Relaxed structures from a DFT study of the etch step (*N)2(*NH)Si(OH) + H2O(g) → (*N)(*NH)Si(OH)2 + *NH (H2O breaking the Si-N back bond (to *N)) on β-Si3N4(0001) with 6.0 OH and 6.0 NH per nm²

They can include metastable forms, forms that only their symmetry keeps from distorting, and reference structures, such as a clean host or a free molecule. Many lattices were held, and may come from another functional. Learned potentials proposed many of the starting structures, and made any amorphous part.

A slab (38 H, 60 N, 10 O and 45 Si atoms), relaxed in r2SCAN+rVV10 with the first 60 atoms held:
153
Lattice="13.1581 0 0 -6.5791 11.3953 0 0 0 25" pbc="T T F"
H 10.907 0.976 6
H 6.859 1.361 6
H 1.971 1.461 6
H 4.328 4.775 6
H 0.28 5.159 6
H 8.55 5.26 6
H -2.251 8.573 6
H 6.859 8.958 6
H 1.971 9.058 6
H 4.546 1.866 6.36
H -0.657 2.727 6.36
H 9.269 3.005 6.359
H -2.033 5.664 6.36
H 5.922 6.525 6.36
H 2.689 6.803 6.359
H 4.546 9.463 6.36
H -0.657 10.323 6.36
H -3.89 10.602 6.359
N 8.772 0 7.197
Si 10.487 0.212 7.197
Si 7.731 1.379 7.197
Si 1.52 2.207 7.197
N -0.203 2.392 7.197
N 4.609 2.426 7.197
N 8.752 2.779 7.197
N 2.193 3.798 7.197
Si 3.908 4.011 7.197
Si 1.152 5.177 7.197
Si 8.099 6.006 7.197
N -1.97 6.225 7.197
N 6.376 6.191 7.197
N 2.173 6.577 7.197
N -4.386 7.597 7.197
Si -2.672 7.809 7.197
Si 7.731 8.975 7.197
Si 1.52 9.804 7.197
N -0.203 9.989 7.197
N 4.609 10.023 7.197
N -4.406 10.375 7.197
N 4.386 0 8.649
N 10.985 1.02 8.649
N 1.97 1.372 8.649
N 6.783 1.406 8.649
Si 5.059 1.591 8.649
Si -1.152 2.42 8.649
Si 9.251 3.586 8.649
N -2.193 3.799 8.649
N 4.406 4.818 8.649
N 0.203 5.205 8.649
N 8.549 5.171 8.649
Si -1.52 5.389 8.649
Si 5.427 6.218 8.649
Si 2.672 7.384 8.649
N 4.386 7.597 8.649
N -2.173 8.617 8.649
N 1.97 8.969 8.649
N 6.782 9.003 8.649
Si 5.059 9.188 8.649
Si -1.152 10.017 8.649
Si -3.908 11.183 8.649
N 8.772 0 10.12
Si 10.493 0.197 10.097
Si 7.742 1.39 10.096
Si 1.509 2.211 10.1
N -0.218 2.396 10.1
N 4.615 2.413 10.096
N 8.768 2.79 10.098
N 2.193 3.803 10.117
Si 3.913 3.998 10.092
Si 1.159 5.191 10.096
Si 8.086 6.007 10.098
N -1.968 6.206 10.098
N 6.359 6.192 10.099
N 2.185 6.591 10.1
N -4.384 7.594 10.115
Si -2.665 7.797 10.101
Si 7.739 8.981 10.097
Si 1.5 9.808 10.097
N -0.224 9.995 10.101
N 4.614 10.005 10.099
N -4.399 10.388 10.101
N 10.996 0.994 11.548
N 6.8 1.43 11.546
N 4.417 4.799 11.544
N 0.214 5.231 11.545
N 8.518 5.169 11.549
N 1.94 8.976 11.548
N 6.793 8.981 11.539
N 1.961 1.391 11.554
Si 5.08 1.583 11.553
Si -1.161 2.402 11.564
Si 9.246 3.602 11.562
Si -1.509 5.389 11.563
Si 5.418 6.21 11.562
Si 2.663 7.41 11.559
N -2.168 8.593 11.552
Si 5.082 9.181 11.56
Si -1.174 10.004 11.567
Si -3.925 11.199 11.57
N 4.381 0.004 11.654
N -2.19 3.796 11.664
N 4.382 7.596 11.663
N -4.463 10.34 12.935
Si 10.472 0.218 13.013
Si 7.731 1.358 13.013
Si 1.544 2.212 13.017
N -0.161 2.412 12.973
N 4.572 2.447 12.959
N 8.762 2.73 12.968
Si 3.884 4.015 12.986
Si 1.148 5.167 13.002
Si 8.111 6.01 13.018
N -2.017 6.245 12.967
N 6.399 6.198 12.983
N 2.172 6.542 12.967
Si -2.698 7.832 13.028
Si 7.726 8.955 13.013
Si 1.532 9.818 13.015
N -0.169 10.02 12.966
N 4.57 10.04 12.962
N 8.773 0.001 13.143
N 2.189 3.812 13.121
N 8.763 7.589 13.137
H 4.093 1.811 13.599
H 9.537 2.63 13.626
H -0.471 3.13 13.629
H -2.489 5.625 13.627
H 2.944 6.455 13.628
H 6.112 6.938 13.628
H 4.122 9.418 13.635
H -0.487 10.715 13.643
H -4.08 10.678 13.812
H 11.859 1.381 14.233
H 6.013 1.957 14.222
H 8.457 4.22 14.227
H -0.56 5.747 14.245
H 1.856 8.035 14.233
O 10.935 1.088 14.316
O 6.748 1.327 14.315
O 2.104 1.393 14.316
O 4.334 4.851 14.334
O 0.183 5.121 14.325
H 5.248 5.185 14.259
O 8.636 5.173 14.318
O -2.219 8.649 14.348
O 6.749 8.894 14.322
H -1.307 8.97 14.272
O 2.054 8.983 14.318
H 6.057 9.573 14.287
H 2.32 1.988 15.079
H 3.363 3.864 15.788
O 2.789 3.211 16.223
H 2.003 3.71 16.473

A slab (38 H, 60 N, 10 O and 45 Si atoms), relaxed in r2SCAN+rVV10 with the first 60 atoms held:
153
Lattice="13.1581 0 0 -6.5791 11.3953 0 0 0 25" pbc="T T F"
H 10.907 0.976 6
H 6.859 1.361 6
H 1.971 1.461 6
H 4.328 4.775 6
H 0.28 5.159 6
H 8.55 5.26 6
H -2.251 8.573 6
H 6.859 8.958 6
H 1.971 9.058 6
H 4.546 1.866 6.36
H -0.657 2.727 6.36
H 9.269 3.005 6.359
H -2.033 5.664 6.36
H 5.922 6.525 6.36
H 2.689 6.803 6.359
H 4.546 9.463 6.36
H -0.657 10.323 6.36
H -3.89 10.602 6.359
N 8.772 0 7.197
Si 10.487 0.212 7.197
Si 7.731 1.379 7.197
Si 1.52 2.207 7.197
N -0.203 2.392 7.197
N 4.609 2.426 7.197
N 8.752 2.779 7.197
N 2.193 3.798 7.197
Si 3.908 4.011 7.197
Si 1.152 5.177 7.197
Si 8.099 6.006 7.197
N -1.97 6.225 7.197
N 6.376 6.191 7.197
N 2.173 6.577 7.197
N -4.386 7.597 7.197
Si -2.672 7.809 7.197
Si 7.731 8.975 7.197
Si 1.52 9.804 7.197
N -0.203 9.989 7.197
N 4.609 10.023 7.197
N -4.406 10.375 7.197
N 4.386 0 8.649
N 10.985 1.02 8.649
N 1.97 1.372 8.649
N 6.783 1.406 8.649
Si 5.059 1.591 8.649
Si -1.152 2.42 8.649
Si 9.251 3.586 8.649
N -2.193 3.799 8.649
N 4.406 4.818 8.649
N 0.203 5.205 8.649
N 8.549 5.171 8.649
Si -1.52 5.389 8.649
Si 5.427 6.218 8.649
Si 2.672 7.384 8.649
N 4.386 7.597 8.649
N -2.173 8.617 8.649
N 1.97 8.969 8.649
N 6.782 9.003 8.649
Si 5.059 9.188 8.649
Si -1.152 10.017 8.649
Si -3.908 11.183 8.649
Si 10.485 0.191 10.089
Si 7.744 1.381 10.089
N -0.214 2.391 10.081
N 4.622 2.416 10.092
N 8.765 2.781 10.09
Si 3.913 3.993 10.089
Si 1.165 5.182 10.091
Si 8.09 6.011 10.096
N -1.962 6.204 10.1
N 6.362 6.194 10.095
N 2.183 6.587 10.096
N -4.38 7.599 10.118
Si -2.66 7.798 10.102
Si 7.746 8.996 10.096
Si 1.493 9.804 10.094
N -0.228 9.992 10.103
N 4.614 10.004 10.098
N -4.407 10.411 10.11
N 2.19 11.386 10.106
Si 1.511 2.183 10.167
N 2.196 3.795 10.177
N 10.975 0.99 11.536
N 6.809 1.412 11.536
Si 5.09 1.579 11.543
Si -1.164 2.384 11.521
N 4.409 4.823 11.528
N 0.216 5.212 11.543
N 8.518 5.157 11.54
Si 2.664 7.413 11.548
N 1.936 8.973 11.546
N 6.79 8.965 11.531
Si 9.243 3.589 11.551
N 10.962 3.782 11.641
Si -1.519 5.369 11.558
Si 5.424 6.229 11.552
N -2.152 8.578 11.556
Si 5.085 9.186 11.558
Si -1.182 10.008 11.568
Si -3.944 11.235 11.599
N 4.377 0.009 11.653
N 1.931 1.418 11.662
N 4.379 7.603 11.663
N -0.173 2.411 12.889
N 4.648 2.476 12.941
N 2.176 6.526 12.945
N -4.429 10.257 12.906
Si 10.478 0.218 13.008
Si 7.733 1.346 13.005
N 8.762 2.719 12.96
Si 4.003 4.031 12.983
Si 1.114 5.196 12.994
Si 8.113 5.982 13.014
N -2.007 6.223 12.972
N 6.406 6.2 12.968
Si -2.692 7.814 13.025
Si 7.731 8.909 12.996
Si 1.53 9.816 13.011
N -0.172 10.018 12.97
N 4.587 10.045 12.967
N 8.773 7.55 13.142
N 2.2 11.389 13.132
N 2.241 3.823 13.35
Si 1.456 2.1 13.364
H 4.081 1.85 13.541
H 9.534 2.632 13.622
H -0.681 2.887 13.625
H -2.503 5.604 13.617
H 2.941 6.45 13.616
H 6.126 6.938 13.62
H 4.126 9.424 13.634
H -0.48 10.727 13.638
H -3.935 10.502 13.754
O 2.662 1.139 14.087
H 6.003 1.927 14.195
H 8.436 4.184 14.216
H -0.588 5.741 14.233
H -1.308 8.981 14.246
O 10.905 1.071 14.339
O 6.751 1.312 14.309
O 4.379 4.889 14.321
O 8.619 5.135 14.314
O 0.187 5.153 14.335
H 5.29 5.231 14.278
H 1.835 8.046 14.275
O -2.209 8.631 14.346
O 6.749 8.853 14.305
O 2.063 8.987 14.317
H 6.05 9.525 14.253
H 2.268 3.903 14.381
H 11.854 1.179 14.492
H 2.508 1.181 15.041
O 0.97 2.334 15.068
H 0.368 3.058 15.271

A slab (38 H, 60 N, 10 O and 45 Si atoms), relaxed in r2SCAN+rVV10 with the first 60 atoms held:
153
Lattice="13.1581 0 0 -6.5791 11.3953 0 0 0 25" pbc="T T F"
H 10.907 0.976 6
H 6.859 1.361 6
H 1.971 1.461 6
H 4.328 4.775 6
H 0.28 5.159 6
H 8.55 5.26 6
H -2.251 8.573 6
H 6.859 8.958 6
H 1.971 9.058 6
H 4.546 1.866 6.36
H -0.657 2.727 6.36
H 9.269 3.005 6.359
H -2.033 5.664 6.36
H 5.922 6.525 6.36
H 2.689 6.803 6.359
H 4.546 9.463 6.36
H -0.657 10.323 6.36
H -3.89 10.602 6.359
N 8.772 0 7.197
Si 10.487 0.212 7.197
Si 7.731 1.379 7.197
Si 1.52 2.207 7.197
N -0.203 2.392 7.197
N 4.609 2.426 7.197
N 8.752 2.779 7.197
N 2.193 3.798 7.197
Si 3.908 4.011 7.197
Si 1.152 5.177 7.197
Si 8.099 6.006 7.197
N -1.97 6.225 7.197
N 6.376 6.191 7.197
N 2.173 6.577 7.197
N -4.386 7.597 7.197
Si -2.672 7.809 7.197
Si 7.731 8.975 7.197
Si 1.52 9.804 7.197
N -0.203 9.989 7.197
N 4.609 10.023 7.197
N -4.406 10.375 7.197
N 4.386 0 8.649
N 10.985 1.02 8.649
N 1.97 1.372 8.649
N 6.783 1.406 8.649
Si 5.059 1.591 8.649
Si -1.152 2.42 8.649
Si 9.251 3.586 8.649
N -2.193 3.799 8.649
N 4.406 4.818 8.649
N 0.203 5.205 8.649
N 8.549 5.171 8.649
Si -1.52 5.389 8.649
Si 5.427 6.218 8.649
Si 2.672 7.384 8.649
N 4.386 7.597 8.649
N -2.173 8.617 8.649
N 1.97 8.969 8.649
N 6.782 9.003 8.649
Si 5.059 9.188 8.649
Si -1.152 10.017 8.649
Si -3.908 11.183 8.649
N 8.777 0.013 10.11
Si 10.498 0.21 10.103
Si 7.74 1.398 10.094
N -0.231 2.405 10.098
N 4.6 2.408 10.093
N 8.766 2.794 10.097
Si 3.906 3.998 10.109
Si 1.16 5.182 10.111
Si 8.085 6.003 10.096
N -1.964 6.208 10.097
N 6.363 6.203 10.09
N 2.194 6.583 10.095
N 8.775 7.588 10.128
Si -2.662 7.794 10.096
Si 7.742 8.972 10.086
Si 1.509 9.823 10.085
N -0.215 9.999 10.091
N 4.618 10.016 10.096
N -4.356 10.338 10.071
Si 1.484 2.179 10.154
N 2.188 3.774 10.183
N 6.795 1.447 11.538
N 4.425 4.814 11.549
N 8.515 5.17 11.545
Si 5.419 6.224 11.548
Si 2.664 7.434 11.54
N -2.146 8.584 11.548
N 1.944 8.998 11.53
N 6.803 9.035 11.541
Si -3.875 11.124 11.532
N 4.401 -0.001 11.634
N 11.006 1.004 11.56
N 1.82 1.212 11.592
Si 5.075 1.595 11.552
Si -1.175 2.443 11.56
Si 9.241 3.608 11.558
N -2.204 3.819 11.649
N 0.23 5.27 11.563
Si -1.491 5.396 11.563
N 4.388 7.611 11.64
Si 5.076 9.196 11.557
Si -1.153 9.999 11.553
N 4.551 2.444 12.944
N -0.109 2.576 12.884
N 6.435 6.257 12.932
N -4.323 10.252 12.934
Si 10.458 0.226 13.021
Si 7.721 1.372 13.007
N 8.76 2.74 12.968
Si 3.978 4.061 13.046
Si 1.153 5.244 13.045
Si 8.122 6.007 13.011
N -2.011 6.236 12.973
N 2.157 6.64 12.965
Si -2.67 7.816 13.02
Si 7.756 8.918 12.986
Si 1.528 9.831 13
N -0.174 10.02 12.966
N 4.528 10.018 12.974
N 8.756 0.013 13.107
Si 1.086 1.403 13.152
N -4.364 7.575 13.157
N 2.303 4.034 13.337
H 3.959 1.853 13.531
H 9.538 2.634 13.623
H -2.492 5.611 13.623
H 2.945 6.504 13.598
H 6.086 6.891 13.649
H 3.971 9.398 13.568
H -3.58 10.206 13.629
H -0.472 10.748 13.618
H -0.5 3.064 13.683
O 0.137 0.297 13.938
H 5.905 9.426 14.056
H 5.945 1.921 14.152
H 2.103 3.486 14.165
H 8.448 4.205 14.207
H -0.597 5.799 14.236
H 1.884 8.062 14.21
H -1.287 8.998 14.231
O 10.835 1.11 14.34
O 6.718 1.336 14.293
O 2.256 1.589 14.329
H 5.529 5.049 14.281
O 0.171 5.214 14.349
O 8.606 5.16 14.319
O -2.201 8.675 14.326
O 2.056 9.017 14.313
O 6.752 8.976 14.284
H -6.048 10.886 14.296
O 4.588 4.833 14.353
H 11.785 1.008 14.53
H 2.046 1.099 15.129

A slab (38 H, 60 N, 10 O and 45 Si atoms), relaxed in r2SCAN+rVV10 with the first 60 atoms held:
153
Lattice="13.1581 0 0 -6.5791 11.3953 0 0 0 25" pbc="T T F"
H 10.907 0.976 6
H 6.859 1.361 6
H 1.971 1.461 6
H 4.328 4.775 6
H 0.28 5.159 6
H 8.55 5.26 6
H -2.251 8.573 6
H 6.859 8.958 6
H 1.971 9.058 6
H 4.546 1.866 6.36
H -0.657 2.727 6.36
H 9.269 3.005 6.359
H -2.033 5.664 6.36
H 5.922 6.525 6.36
H 2.689 6.803 6.359
H 4.546 9.463 6.36
H -0.657 10.323 6.36
H -3.89 10.602 6.359
N 8.772 0 7.197
Si 10.487 0.212 7.197
Si 7.731 1.379 7.197
Si 1.52 2.207 7.197
N -0.203 2.392 7.197
N 4.609 2.426 7.197
N 8.752 2.779 7.197
N 2.193 3.798 7.197
Si 3.908 4.011 7.197
Si 1.152 5.177 7.197
Si 8.099 6.006 7.197
N -1.97 6.225 7.197
N 6.376 6.191 7.197
N 2.173 6.577 7.197
N -4.386 7.597 7.197
Si -2.672 7.809 7.197
Si 7.731 8.975 7.197
Si 1.52 9.804 7.197
N -0.203 9.989 7.197
N 4.609 10.023 7.197
N -4.406 10.375 7.197
N 4.386 0 8.649
N 10.985 1.02 8.649
N 1.97 1.372 8.649
N 6.783 1.406 8.649
Si 5.059 1.591 8.649
Si -1.152 2.42 8.649
Si 9.251 3.586 8.649
N -2.193 3.799 8.649
N 4.406 4.818 8.649
N 0.203 5.205 8.649
N 8.549 5.171 8.649
Si -1.52 5.389 8.649
Si 5.427 6.218 8.649
Si 2.672 7.384 8.649
N 4.386 7.597 8.649
N -2.173 8.617 8.649
N 1.97 8.969 8.649
N 6.782 9.003 8.649
Si 5.059 9.188 8.649
Si -1.152 10.017 8.649
Si -3.908 11.183 8.649
Si 10.486 0.201 10.097
Si 7.74 1.39 10.095
Si 1.504 2.211 10.095
N -0.221 2.392 10.099
N 4.611 2.411 10.097
N 8.761 2.794 10.098
N 2.192 3.8 10.126
Si 3.913 4 10.099
Si 1.161 5.193 10.101
Si 8.083 6.007 10.097
N -1.963 6.205 10.101
N 6.358 6.198 10.1
N 2.192 6.589 10.1
N -4.384 7.594 10.116
Si -2.664 7.792 10.095
Si 7.739 8.982 10.1
Si 1.505 9.804 10.097
N -0.22 9.993 10.097
N 4.62 10.011 10.102
N -4.391 10.383 10.097
N 2.188 11.393 10.11
N 10.958 1.014 11.542
N 1.96 1.376 11.541
N 6.796 1.437 11.544
N 8.516 5.174 11.549
N -2.162 8.592 11.545
N 1.939 8.968 11.546
Si -3.901 11.201 11.547
Si 5.08 1.589 11.556
Si -1.172 2.399 11.562
Si 9.243 3.604 11.562
N 4.419 4.796 11.552
N 0.222 5.228 11.553
Si -1.498 5.379 11.564
Si 5.413 6.214 11.563
Si 2.67 7.405 11.565
N 6.808 9.025 11.559
Si 5.084 9.203 11.576
Si -1.158 9.998 11.56
N 10.961 3.798 11.657
N 4.391 7.609 11.666
N -2.186 11.394 11.656
N -0.154 2.406 12.93
Si 10.456 0.237 13.016
Si 7.725 1.363 13.01
Si 1.528 2.222 12.997
N 4.564 2.442 12.964
N 8.752 2.74 12.973
Si 3.893 4.022 13.018
Si 1.148 5.151 13.024
Si 8.116 6.025 13.01
N -2.011 6.237 12.969
N 6.412 6.234 12.971
N 2.186 6.521 12.963
Si -2.684 7.811 13.008
Si 7.737 8.97 13.025
Si 1.542 9.813 13.013
N -0.169 10.01 12.969
N 4.585 10.086 12.953
N -4.374 10.345 12.982
N 8.754 0.003 13.111
N -4.381 7.604 13.123
N 2.198 3.792 13.164
H 4.11 1.818 13.631
H 9.523 2.649 13.638
H -2.476 5.616 13.633
H 2.949 6.445 13.637
H 6.093 6.937 13.639
H -3.56 10.168 13.579
H -0.463 10.74 13.621
H -0.58 2.863 13.73
H 4.348 9.48 13.734
H 2.009 0.355 13.983
H 6.018 1.971 14.231
H 8.455 4.241 14.225
H 5.282 5.2 14.228
H -1.313 9.017 14.208
O 10.842 1.129 14.322
O 2.005 1.304 14.285
O 6.74 1.325 14.314
O 4.368 4.88 14.323
O 0.185 5.139 14.34
O 8.635 5.194 14.316
H -0.547 5.772 14.257
H 1.86 8.04 14.255
O -2.228 8.695 14.306
O 2.049 8.99 14.327
O 6.801 8.932 14.358
H 6.525 9.791 14.721
H 11.66 0.876 14.799
H 0.667 0.713 15.324
O 13.049 0.172 15.59
H 13.044 0.153 16.553

A slab (38 H, 60 N, 10 O and 45 Si atoms), relaxed in r2SCAN+rVV10 with the first 60 atoms held:
153
Lattice="13.1581 0 0 -6.5791 11.3953 0 0 0 25" pbc="T T F"
H 10.907 0.976 6
H 6.859 1.361 6
H 1.971 1.461 6
H 4.328 4.775 6
H 0.28 5.159 6
H 8.55 5.26 6
H -2.251 8.573 6
H 6.859 8.958 6
H 1.971 9.058 6
H 4.546 1.866 6.36
H -0.657 2.727 6.36
H 9.269 3.005 6.359
H -2.033 5.664 6.36
H 5.922 6.525 6.36
H 2.689 6.803 6.359
H 4.546 9.463 6.36
H -0.657 10.323 6.36
H -3.89 10.602 6.359
N 8.772 0 7.197
Si 10.487 0.212 7.197
Si 7.731 1.379 7.197
Si 1.52 2.207 7.197
N -0.203 2.392 7.197
N 4.609 2.426 7.197
N 8.752 2.779 7.197
N 2.193 3.798 7.197
Si 3.908 4.011 7.197
Si 1.152 5.177 7.197
Si 8.099 6.006 7.197
N -1.97 6.225 7.197
N 6.376 6.191 7.197
N 2.173 6.577 7.197
N -4.386 7.597 7.197
Si -2.672 7.809 7.197
Si 7.731 8.975 7.197
Si 1.52 9.804 7.197
N -0.203 9.989 7.197
N 4.609 10.023 7.197
N -4.406 10.375 7.197
N 4.386 0 8.649
N 10.985 1.02 8.649
N 1.97 1.372 8.649
N 6.783 1.406 8.649
Si 5.059 1.591 8.649
Si -1.152 2.42 8.649
Si 9.251 3.586 8.649
N -2.193 3.799 8.649
N 4.406 4.818 8.649
N 0.203 5.205 8.649
N 8.549 5.171 8.649
Si -1.52 5.389 8.649
Si 5.427 6.218 8.649
Si 2.672 7.384 8.649
N 4.386 7.597 8.649
N -2.173 8.617 8.649
N 1.97 8.969 8.649
N 6.782 9.003 8.649
Si 5.059 9.188 8.649
Si -1.152 10.017 8.649
Si -3.908 11.183 8.649
Si 10.486 0.2 10.097
Si 7.741 1.39 10.095
Si 1.504 2.211 10.095
N -0.221 2.391 10.1
N 4.612 2.411 10.097
N 8.76 2.794 10.098
N 2.193 3.8 10.128
Si 3.913 4 10.099
Si 1.161 5.193 10.1
Si 8.083 6.007 10.096
N -1.963 6.206 10.101
N 6.358 6.198 10.1
N 2.192 6.588 10.1
N -4.385 7.595 10.116
Si -2.664 7.792 10.095
Si 7.739 8.982 10.1
Si 1.505 9.804 10.097
N -0.22 9.993 10.097
N 4.621 10.011 10.102
N -4.391 10.383 10.098
N 2.188 11.393 10.107
N 10.957 1.015 11.542
N 1.96 1.376 11.541
N 6.797 1.436 11.544
N 8.517 5.175 11.549
N -2.162 8.592 11.545
N 1.939 8.968 11.546
Si -3.901 11.201 11.547
Si 5.08 1.589 11.557
Si -1.172 2.399 11.562
Si 9.242 3.604 11.563
N 4.419 4.796 11.551
N 0.222 5.227 11.552
Si -1.498 5.379 11.564
Si 5.413 6.214 11.563
Si 2.67 7.404 11.566
N 6.808 9.026 11.559
Si 5.084 9.203 11.576
Si -1.157 9.998 11.56
N 10.961 3.799 11.658
N 4.39 7.609 11.667
N -2.185 11.394 11.657
N -0.154 2.405 12.93
Si 10.457 0.237 13.016
Si 7.725 1.362 13.011
Si 1.528 2.221 12.997
N 4.566 2.444 12.964
N 8.749 2.741 12.974
Si 3.893 4.023 13.018
Si 1.147 5.149 13.024
Si 8.117 6.025 13.01
N -2.008 6.239 12.97
N 6.412 6.232 12.971
N 2.182 6.522 12.964
Si -2.683 7.812 13.007
Si 7.737 8.97 13.025
Si 1.544 9.812 13.013
N -0.167 10.008 12.97
N 4.585 10.086 12.953
N -4.373 10.346 12.983
N 8.754 0.003 13.112
N -4.381 7.604 13.121
N 2.198 3.792 13.163
H 4.115 1.82 13.633
H 9.519 2.65 13.639
H -2.475 5.618 13.633
H 2.946 6.445 13.638
H 6.093 6.932 13.641
H -3.559 10.166 13.579
H -0.463 10.736 13.623
H -0.58 2.863 13.73
H 4.351 9.48 13.735
H 2.008 0.354 13.982
H 6.022 1.973 14.239
H 8.455 4.244 14.228
H 5.281 5.197 14.232
H -1.314 9.016 14.21
O 10.842 1.129 14.323
O 2.005 1.304 14.285
O 6.741 1.323 14.315
O 4.366 4.881 14.324
O 0.183 5.134 14.339
O 8.638 5.196 14.316
H -0.55 5.766 14.255
H 1.862 8.039 14.252
O -2.23 8.697 14.305
O 2.051 8.989 14.327
O 6.802 8.931 14.359
H 6.52 9.788 14.72
H 11.659 0.878 14.803
H 0.663 0.721 15.322
O 13.045 0.181 15.592
H 13.041 0.169 16.555

A slab (38 H, 60 N, 10 O and 45 Si atoms), relaxed in r2SCAN+rVV10 with the first 60 atoms held:
153
Lattice="13.1581 0 0 -6.5791 11.3953 0 0 0 25" pbc="T T F"
H 10.907 0.976 6
H 6.859 1.361 6
H 1.971 1.461 6
H 4.328 4.775 6
H 0.28 5.159 6
H 8.55 5.26 6
H -2.251 8.573 6
H 6.859 8.958 6
H 1.971 9.058 6
H 4.546 1.866 6.36
H -0.657 2.727 6.36
H 9.269 3.005 6.359
H -2.033 5.664 6.36
H 5.922 6.525 6.36
H 2.689 6.803 6.359
H 4.546 9.463 6.36
H -0.657 10.323 6.36
H -3.89 10.602 6.359
N 8.772 0 7.197
Si 10.487 0.212 7.197
Si 7.731 1.379 7.197
Si 1.52 2.207 7.197
N -0.203 2.392 7.197
N 4.609 2.426 7.197
N 8.752 2.779 7.197
N 2.193 3.798 7.197
Si 3.908 4.011 7.197
Si 1.152 5.177 7.197
Si 8.099 6.006 7.197
N -1.97 6.225 7.197
N 6.376 6.191 7.197
N 2.173 6.577 7.197
N -4.386 7.597 7.197
Si -2.672 7.809 7.197
Si 7.731 8.975 7.197
Si 1.52 9.804 7.197
N -0.203 9.989 7.197
N 4.609 10.023 7.197
N -4.406 10.375 7.197
N 4.386 0 8.649
N 10.985 1.02 8.649
N 1.97 1.372 8.649
N 6.783 1.406 8.649
Si 5.059 1.591 8.649
Si -1.152 2.42 8.649
Si 9.251 3.586 8.649
N -2.193 3.799 8.649
N 4.406 4.818 8.649
N 0.203 5.205 8.649
N 8.549 5.171 8.649
Si -1.52 5.389 8.649
Si 5.427 6.218 8.649
Si 2.672 7.384 8.649
N 4.386 7.597 8.649
N -2.173 8.617 8.649
N 1.97 8.969 8.649
N 6.782 9.003 8.649
Si 5.059 9.188 8.649
Si -1.152 10.017 8.649
Si -3.908 11.183 8.649
N 8.771 -0.001 10.122
Si 10.491 0.197 10.095
Si 7.739 1.389 10.097
Si 1.509 2.21 10.099
N -0.218 2.398 10.099
N 4.609 2.408 10.097
N 8.764 2.789 10.097
N 2.193 3.8 10.126
Si 3.914 3.999 10.096
Si 1.162 5.194 10.097
Si 8.085 6.008 10.096
N -1.963 6.209 10.098
N 6.359 6.189 10.098
N 2.187 6.592 10.102
N -4.381 7.593 10.106
Si -2.664 7.797 10.098
Si 7.74 8.978 10.098
Si 1.501 9.805 10.1
N -0.223 10 10.1
N 4.618 10.009 10.099
N -4.403 10.391 10.102
N 10.978 1.013 11.539
N 6.794 1.429 11.547
Si -1.177 2.413 11.547
N 4.417 4.795 11.547
N 0.22 5.228 11.549
N 8.517 5.169 11.544
N -2.159 8.593 11.545
N 6.8 8.978 11.539
N 1.944 1.38 11.565
Si 5.074 1.58 11.555
Si 9.24 3.605 11.558
Si -1.503 5.395 11.563
Si 5.418 6.209 11.563
Si 2.672 7.413 11.564
N 1.94 8.975 11.551
Si 5.089 9.186 11.564
Si -1.167 10.004 11.566
Si -3.93 11.186 11.578
N 4.374 -0.001 11.668
N -2.196 3.806 11.658
N 4.389 7.597 11.656
N 4.575 10.071 12.925
Si 10.466 0.219 13.001
Si 7.726 1.361 13.015
Si 1.52 2.23 13
N -0.186 2.437 12.973
N 4.557 2.444 12.958
N 8.754 2.735 12.964
Si 3.889 4.025 13.005
Si 1.152 5.177 13.011
Si 8.116 6.012 13.011
N -2.005 6.248 12.97
N 6.408 6.207 12.976
N 2.183 6.54 12.969
Si -2.693 7.829 13.014
Si 7.713 8.938 13.023
Si 1.546 9.815 13.025
N -0.161 10.025 12.962
N -4.461 10.329 12.956
N 2.186 3.807 13.149
N 8.777 7.584 13.106
N 8.77 0.009 13.155
H 4.118 1.801 13.615
H 9.523 2.644 13.63
H -0.457 3.216 13.58
H -2.491 5.63 13.623
H 2.946 6.463 13.642
H 6.109 6.926 13.639
H -0.478 10.72 13.639
H 4.489 9.497 13.757
H -3.857 10.462 13.762
H 11.831 1.534 14.043
H 6.022 1.992 14.223
H 8.449 4.23 14.236
H 5.26 5.203 14.236
H -0.573 5.748 14.231
O 10.981 1.101 14.292
O 6.74 1.343 14.317
O 4.348 4.87 14.324
O 0.168 5.119 14.315
O 8.647 5.179 14.313
H 1.839 8.046 14.279
O -2.231 8.677 14.327
O 6.732 8.819 14.308
H -1.312 8.982 14.259
O 2.031 8.994 14.345
O 2.003 1.39 14.352
H 6.601 9.643 14.853
H 2.169 1.986 15.094
H 0.634 0.225 15.169
H 12.281 0.111 15.455
O 6.556 11.084 15.644
